Relaxed point defects in CuBSe2 (I-42d)

Each is one defect in a periodic cell, named by the atoms that it adds and removes. Nearby atoms may have rearranged, and its site needn't be the most stable one. Unless it was free, the lattice is the bulk crystal's, which may come from another functional.

Sn in place of one Se atom (B12Cu12Se23Sn, charge -1, atomic moments summing to 0.6 μB), loosely relaxed in r2SCAN:
48
Lattice="-7.9308 2.6436 -4.8357 -2.6436 7.9308 4.8357 2.6436 7.9308 -4.8357" pbc="T T T"
Cu -5.252 7.98 -7.313
B -2.612 10.516 -7.182
Cu -5.42 13.238 -7.177
Se -6.589 6.44 -6.113
Se -3.927 9.413 -5.99
Se -6.62 11.594 -5.982
B -5.271 5.345 -4.929
Cu -7.91 7.926 -4.818
Cu -2.579 7.915 -4.767
B -5.258 10.523 -4.841
Cu -7.905 13.23 -4.822
Se -4.18 11.883 -3.654
Sn -6.438 3.959 -3.632
Se -4.188 6.614 -3.629
Se 1.04 6.592 -3.643
Se -6.346 9.243 -3.6
Se -1.029 9.248 -3.592
Se -6.329 14.546 -3.643
B -5.249 13.208 -2.461
Cu -2.669 5.25 -2.4
B -5.274 7.897 -2.436
B 0 7.894 -2.402
Cu -7.927 10.596 -2.415
Cu -2.641 10.554 -2.42
Cu -2.63 15.837 -2.424
Se -1.329 1.579 -1.25
Se -6.59 12.198 -1.256
Se -3.936 3.653 -1.17
Se -6.611 6.83 -1.222
Se -1.337 6.828 -1.204
Se -9.251 9.027 -1.198
Se -3.976 9.005 -1.195
Se -1.319 12.132 -1.21
Se -3.946 14.294 -1.213
Cu -0.114 15.811 -0.056
B -2.604 2.64 0.011
Cu -5.244 5.271 -0.021
B -7.909 7.944 0
B -2.648 7.934 -0.011
Cu -5.335 10.584 -0.013
B -2.666 13.201 -0.01
Se -1.565 3.99 1.229
Se -3.71 6.608 1.204
Se -6.835 9.22 1.223
Se -1.578 9.265 1.206
Se -3.741 11.881 1.186
B -2.642 5.287 2.404
B -2.643 10.602 2.404

Sn in place of one Se atom (B12Cu12Se23Sn, charge +1, atomic moments summing to 0.7 μB), loosely relaxed in r2SCAN:
48
Lattice="-7.9308 2.6436 -4.8357 -2.6436 7.9308 4.8357 2.6436 7.9308 -4.8357" pbc="T T T"
Cu -5.257 8.012 -7.323
B -2.65 10.477 -7.084
Cu -5.484 13.297 -7.065
Se -6.596 6.467 -6.141
Se -6.583 11.558 -6.015
Se -3.932 9.373 -5.93
B -5.301 5.39 -4.971
Cu -7.909 7.954 -4.856
Cu -7.856 13.214 -4.883
B -5.25 10.512 -4.797
B -5.277 15.865 -4.817
Cu -2.55 7.864 -4.741
Se 1.039 6.598 -3.653
Sn -6.438 3.947 -3.639
Se -4.217 6.586 -3.621
Se -6.371 9.246 -3.597
Se -1.032 9.266 -3.591
Se -4.199 11.893 -3.634
Se -6.347 14.557 -3.637
B -5.273 7.92 -2.452
Cu -2.658 5.252 -2.414
B -0.012 7.901 -2.426
Cu -7.93 10.631 -2.428
Cu -2.641 10.571 -2.422
B -5.271 13.228 -2.449
Se -1.301 1.634 -1.24
Se -3.946 3.671 -1.167
Se -6.579 6.833 -1.215
Se -1.339 6.847 -1.226
Se -9.214 9.045 -1.199
Se -3.976 9.015 -1.213
Se -1.296 12.14 -1.226
Se -6.603 12.197 -1.241
Se -3.936 14.307 -1.233
Cu -0.169 15.8 -0.146
B -2.614 2.658 0.033
Cu -5.248 5.273 0.017
B -2.641 7.953 -0.032
Cu -5.321 10.581 -0.031
B -2.649 13.197 -0.039
Se -1.548 4.019 1.202
Se -3.702 6.636 1.199
Se -6.858 9.268 1.225
Se -1.553 9.287 1.168
Se -3.738 11.895 1.158
B -2.644 5.323 2.411
Cu -5.247 7.957 2.435
B -2.613 10.635 2.356

Cr in place of one B atom (B11CrCu12Se24, charge +3, atomic moments summing to 1.7 μB), relaxed in r2SCAN:
48
Lattice="-7.9308 2.6436 -4.8357 -2.6436 7.9308 4.8357 2.6436 7.9308 -4.8357" pbc="T T T"
Cu -5.313 7.93 -7.302
Se -3.805 9.392 -6.236
Se -6.799 11.788 -6.184
Se -6.613 6.371 -6.042
Cr -5.324 10.536 -4.869
B -5.299 5.287 -4.839
Cu -2.707 7.911 -4.799
Cu -2.56 13.162 -4.783
B -5.262 15.825 -4.833
Se -6.346 3.924 -3.667
Se -1.173 9.309 -3.685
Se -4.242 6.595 -3.61
Se 1.04 6.659 -3.618
Se -6.353 14.537 -3.617
Se -6.458 9.066 -3.452
Se -4.159 12.029 -3.482
B -5.183 2.606 -2.538
Cu -7.92 5.261 -2.468
B -0.109 7.994 -2.487
Cu -2.624 5.315 -2.444
Cu -7.941 10.576 -2.37
Cu -2.69 10.583 -2.352
B 0.015 13.198 -2.411
B -5.323 7.803 -2.308
B -5.269 13.301 -2.322
Se -3.948 3.729 -1.26
Se -1.325 1.57 -1.224
Se -1.323 6.866 -1.217
Se -3.961 8.937 -1.192
Se -9.247 8.976 -1.173
Se -6.593 12.175 -1.193
Se -1.339 12.162 -1.207
Se -6.614 6.726 -1.131
Se -3.954 14.372 -1.149
Cu -5.228 10.59 -0.067
B -2.668 2.651 -0.039
Cu -0.04 5.277 -0.005
B -2.625 7.916 0.019
Cu -0.048 10.649 0.031
B -2.639 13.243 0.016
Cu -0.025 15.857 -0.013
Se -6.755 9.236 1.118
Se -1.576 3.953 1.2
Se -3.686 6.594 1.236
Se -1.555 9.253 1.228
Se -3.708 11.904 1.19
Cu -5.274 7.923 2.409
B -2.636 10.576 2.412

Cr in place of one B atom (B11CrCu12Se24, charge +1, atomic moments summing to 1.7 μB), loosely relaxed in r2SCAN:
48
Lattice="-7.9308 2.6436 -4.8357 -2.6436 7.9308 4.8357 2.6436 7.9308 -4.8357" pbc="T T T"
Cu -5.326 7.919 -7.314
Se -3.814 9.39 -6.255
Se -6.804 11.78 -6.188
Se -6.606 6.377 -6.036
Cr -5.309 10.542 -4.864
B -5.289 5.288 -4.848
Cu -2.71 7.924 -4.816
Cu -2.556 13.165 -4.787
B -5.266 15.83 -4.841
Cu -7.923 18.489 -4.826
Se -6.324 3.933 -3.659
Se -1.171 9.296 -3.68
Se -4.233 6.597 -3.607
Se 1.031 6.657 -3.63
Se -6.35 14.538 -3.623
Se -4.145 12.035 -3.473
Se -6.47 9.072 -3.441
B -5.181 2.601 -2.542
Cu -7.928 5.254 -2.473
B -0.114 7.979 -2.49
Cu -2.636 5.3 -2.427
Cu -7.95 10.577 -2.367
Cu -2.669 10.592 -2.362
B 0.01 13.203 -2.415
B -5.319 7.806 -2.314
B -5.273 13.313 -2.33
Se -1.315 1.557 -1.207
Se -3.949 3.712 -1.248
Se -1.326 6.857 -1.216
Se -9.246 8.978 -1.18
Se -3.962 8.953 -1.198
Se -6.591 12.168 -1.202
Se -1.339 12.172 -1.197
Se -3.963 14.373 -1.152
Se -6.617 6.725 -1.139
Cu -5.212 10.603 -0.052
B -2.66 2.637 -0.036
Cu -0.042 5.265 0.003
B -2.634 7.919 0.005
Cu -0.048 10.646 0.026
B -2.66 13.254 0.013
Se -6.756 9.236 1.109
Se -1.586 3.951 1.2
Se -3.691 6.606 1.231
Se -1.568 9.256 1.224
Se -3.706 11.909 1.214
Cu -5.275 7.925 2.418
B -2.645 10.58 2.422

Cr in place of one B atom (B11CrCu12Se24, charge -1, atomic moments summing to 3.2 μB), loosely relaxed in r2SCAN:
48
Lattice="-7.9308 2.6436 -4.8357 -2.6436 7.9308 4.8357 2.6436 7.9308 -4.8357" pbc="T T T"
Cu -5.291 10.601 -9.643
Cu -5.335 7.865 -7.377
Cu -5.295 13.163 -7.307
Se -3.816 9.395 -6.411
Se -6.768 11.707 -6.172
Se -6.612 6.39 -6.048
B -5.274 5.309 -4.864
B -0.038 10.579 -4.857
Cu -2.782 8.04 -4.833
Cr -5.197 10.485 -4.825
B -5.258 15.798 -4.848
Se -6.289 3.954 -3.672
Se -1.177 9.299 -3.658
Se -4.241 6.63 -3.623
Se 1.027 6.657 -3.625
Se -6.323 14.491 -3.643
Se -6.549 9.066 -3.398
Se -4.077 12.086 -3.421
B -5.147 2.571 -2.583
B -0.109 7.986 -2.471
Cu -2.656 5.316 -2.426
B 0.006 13.191 -2.39
Cu -2.643 15.855 -2.41
B -5.388 7.812 -2.341
Cu -7.985 10.605 -2.324
Cu -2.689 10.56 -2.334
B -5.214 13.324 -2.329
Se -3.945 3.709 -1.255
Se -1.331 1.573 -1.204
Se -1.337 6.847 -1.205
Se -3.972 8.921 -1.193
Se -6.585 12.196 -1.216
Se -1.335 12.157 -1.162
Se -6.611 6.696 -1.139
Se -9.268 8.967 -1.139
Se -3.983 14.419 -1.1
Cu -5.189 10.629 -0.092
Cu -0.045 5.251 0.002
B -2.641 7.906 0.015
Cu -0.032 10.583 0.004
B -2.657 13.275 0.001
Cu -5.177 5.249 0.053
Se -6.718 9.23 1.059
Se -1.599 3.947 1.207
Se -1.58 9.256 1.238
Se -3.715 11.924 1.209
Se -3.689 6.604 1.261
B -2.653 10.589 2.417

Cr in place of one B atom (B11CrCu12Se24, charge -3, atomic moments summing to 3.3 μB), loosely relaxed in r2SCAN:
48
Lattice="-7.9308 2.6436 -4.8357 -2.6436 7.9308 4.8357 2.6436 7.9308 -4.8357" pbc="T T T"
Cu -5.359 7.808 -7.442
Se -3.832 9.365 -6.457
Se -6.796 11.754 -6.2
Se -6.608 6.389 -6.05
B -0.072 10.591 -4.852
B -5.306 5.302 -4.848
Cu 2.636 7.927 -4.825
Cu -2.852 8.087 -4.817
Cr -5.176 10.504 -4.834
Cu -2.572 13.139 -4.779
Se -6.307 3.954 -3.664
Se -1.233 9.325 -3.67
Se -6.285 14.485 -3.656
Se -4.251 6.61 -3.613
Se 1.014 6.669 -3.587
Se -6.5 9.065 -3.386
Se -4.067 12.059 -3.358
B -5.145 2.523 -2.599
Cu -7.943 5.232 -2.517
B -0.126 8.049 -2.484
Cu -2.651 5.307 -2.418
B -0.046 13.188 -2.425
Cu -2.632 15.864 -2.388
B -5.404 7.779 -2.34
Cu -7.961 10.601 -2.315
Cu -2.658 10.562 -2.267
B -5.17 13.349 -2.337
Se -3.961 3.696 -1.261
Se -1.317 1.586 -1.177
Se -1.331 6.855 -1.198
Se -3.965 8.906 -1.193
Se -9.27 8.952 -1.151
Se -6.583 12.222 -1.214
Se -6.621 6.663 -1.143
Se -1.319 12.193 -1.134
Se -3.982 14.438 -1.066
Cu -5.169 10.647 -0.126
Cu -0.01 5.264 0.019
B -7.851 7.856 -0.012
B -2.65 7.903 0.013
Cu -0.032 10.594 0.003
B -2.639 13.286 0.027
Se -6.668 9.22 1.055
Se -1.62 3.974 1.188
Se -3.722 6.599 1.241
Se -1.559 9.253 1.224
Se -3.703 11.918 1.22
B -2.623 10.58 2.409

Cr in place of one B atom (B11CrCu12Se24, charge -2, atomic moments summing to 3.8 μB), loosely relaxed in r2SCAN:
48
Lattice="-7.9308 2.6436 -4.8357 -2.6436 7.9308 4.8357 2.6436 7.9308 -4.8357" pbc="T T T"
Cu -5.334 7.878 -7.377
Se -3.82 9.39 -6.391
Se -6.84 11.794 -6.234
Se -6.606 6.388 -6.049
B -5.275 5.293 -4.865
Cu -2.793 8.006 -4.853
Cr -5.271 10.55 -4.869
B -0.068 10.592 -4.858
B -5.254 15.788 -4.853
Cu 2.63 7.93 -4.812
Cu -2.58 13.155 -4.74
Se -6.298 3.939 -3.682
Se -1.241 9.313 -3.696
Se -4.233 6.601 -3.623
Se 1.007 6.681 -3.605
Se -6.314 14.488 -3.647
Se -6.478 9.047 -3.4
Se -4.081 12.024 -3.367
B -5.165 2.544 -2.577
Cu -7.926 5.229 -2.5
B -0.148 8.048 -2.495
Cu -2.642 5.305 -2.423
B 0.007 13.202 -2.393
Cu -2.649 15.863 -2.411
B -5.378 7.78 -2.335
Cu -7.92 10.584 -2.337
Cu -2.622 10.583 -2.253
B -5.185 13.319 -2.348
Se -3.967 3.72 -1.26
Se -1.342 1.577 -1.196
Se -1.323 6.852 -1.205
Se -3.948 8.907 -1.201
Se -9.249 8.974 -1.152
Se -6.575 12.202 -1.221
Se -6.618 6.671 -1.138
Se -1.3 12.193 -1.123
Se -3.976 14.416 -1.1
Cu -5.17 10.624 -0.113
Cu -0.014 5.266 0.02
B -2.638 7.896 0.015
Cu -0.058 10.576 0.046
B -2.647 13.294 0.002
Se -6.713 9.233 1.045
Se -1.613 3.971 1.184
Se -3.703 11.917 1.205
Se -3.699 6.605 1.26
Se -1.575 9.234 1.262
B -2.647 10.581 2.424

Cr in place of one B atom (B11CrCu12Se24, atomic moments summing to 2.5 μB), loosely relaxed in r2SCAN:
48
Lattice="-7.9308 2.6436 -4.8357 -2.6436 7.9308 4.8357 2.6436 7.9308 -4.8357" pbc="T T T"
Cu -5.325 7.917 -7.33
Se -3.877 9.439 -6.247
Se -6.775 11.729 -6.182
Se -6.599 6.364 -6.065
B -5.279 5.278 -4.867
B -0.037 10.561 -4.857
Cu -2.764 7.971 -4.821
B -5.263 15.829 -4.841
Cu -7.917 18.485 -4.828
Cr -5.296 10.584 -4.714
Se -6.321 3.941 -3.666
Se -1.182 9.285 -3.666
Se -4.238 6.584 -3.614
Se 1.031 6.656 -3.626
Se -6.341 14.542 -3.622
Se -6.533 8.965 -3.514
Se -4.038 12.134 -3.457
B -5.209 2.599 -2.515
Cu -7.938 5.243 -2.474
B -0.112 7.977 -2.476
Cu -2.646 5.286 -2.428
Cu -7.863 10.579 -2.417
B 0.013 13.208 -2.405
Cu -2.645 15.864 -2.408
B -5.358 7.789 -2.345
Cu -2.685 10.574 -2.346
B -5.219 13.346 -2.338
Se -1.321 1.557 -1.2
Se -3.948 3.708 -1.242
Se -1.344 6.849 -1.223
Se -3.989 8.942 -1.205
Se -9.221 8.993 -1.193
Se -6.561 12.183 -1.225
Se -1.325 12.17 -1.174
Se -6.623 6.714 -1.14
Se -3.969 14.413 -1.108
Cu -0.111 5.18 -0.06
Cu -5.225 10.603 -0.055
Cu -5.134 5.307 0.021
B -2.636 7.923 -0.002
Cu -0.018 10.606 0.021
B -2.656 13.263 0.013
Se -6.771 9.243 1.124
Se -1.611 3.932 1.213
Se -1.565 9.247 1.222
Se -3.708 11.905 1.209
Se -3.675 6.634 1.257
B -2.645 10.568 2.411

Cr in place of one B atom (B11CrCu12Se24, charge +2, atomic moments summing to 0.9 μB), loosely relaxed in r2SCAN:
48
Lattice="-7.9308 2.6436 -4.8357 -2.6436 7.9308 4.8357 2.6436 7.9308 -4.8357" pbc="T T T"
Cu -5.315 7.923 -7.307
Se -3.807 9.388 -6.24
Se -6.808 11.792 -6.195
Se -6.612 6.371 -6.047
Cr -5.324 10.544 -4.86
B -5.296 5.287 -4.849
Cu -2.721 7.906 -4.797
Cu -2.546 13.164 -4.787
B -5.265 15.832 -4.839
Se -6.33 3.929 -3.663
Se -1.175 9.294 -3.692
Se -4.25 6.585 -3.595
Se 1.042 6.656 -3.618
Se -6.353 14.538 -3.624
Se -4.138 12.04 -3.477
Se -6.475 9.06 -3.438
B -5.179 2.602 -2.54
Cu -7.923 5.262 -2.472
B -0.112 7.983 -2.492
Cu -2.633 5.304 -2.433
Cu -7.948 10.586 -2.371
Cu -2.667 10.59 -2.358
B -5.321 7.801 -2.302
B -5.271 13.31 -2.326
Se -3.944 3.715 -1.253
Se -1.321 1.561 -1.214
Se -1.323 6.856 -1.22
Se -9.248 8.979 -1.182
Se -3.959 8.955 -1.2
Se -6.589 12.169 -1.202
Se -1.335 12.177 -1.202
Se -6.616 6.721 -1.131
Se -3.956 14.372 -1.145
Cu -5.217 10.599 -0.054
B -2.658 2.636 -0.037
Cu -0.042 5.266 -0.008
B -2.626 7.918 0.004
Cu -0.054 10.655 0.027
B -2.65 13.246 0.022
Cu -0.005 15.848 0.005
Se -6.759 9.236 1.113
Se -1.579 3.952 1.198
Se -3.689 6.609 1.228
Se -1.565 9.259 1.219
Se -3.711 11.908 1.209
B -2.63 5.276 2.414
Cu -5.279 7.926 2.417
B -2.647 10.573 2.417
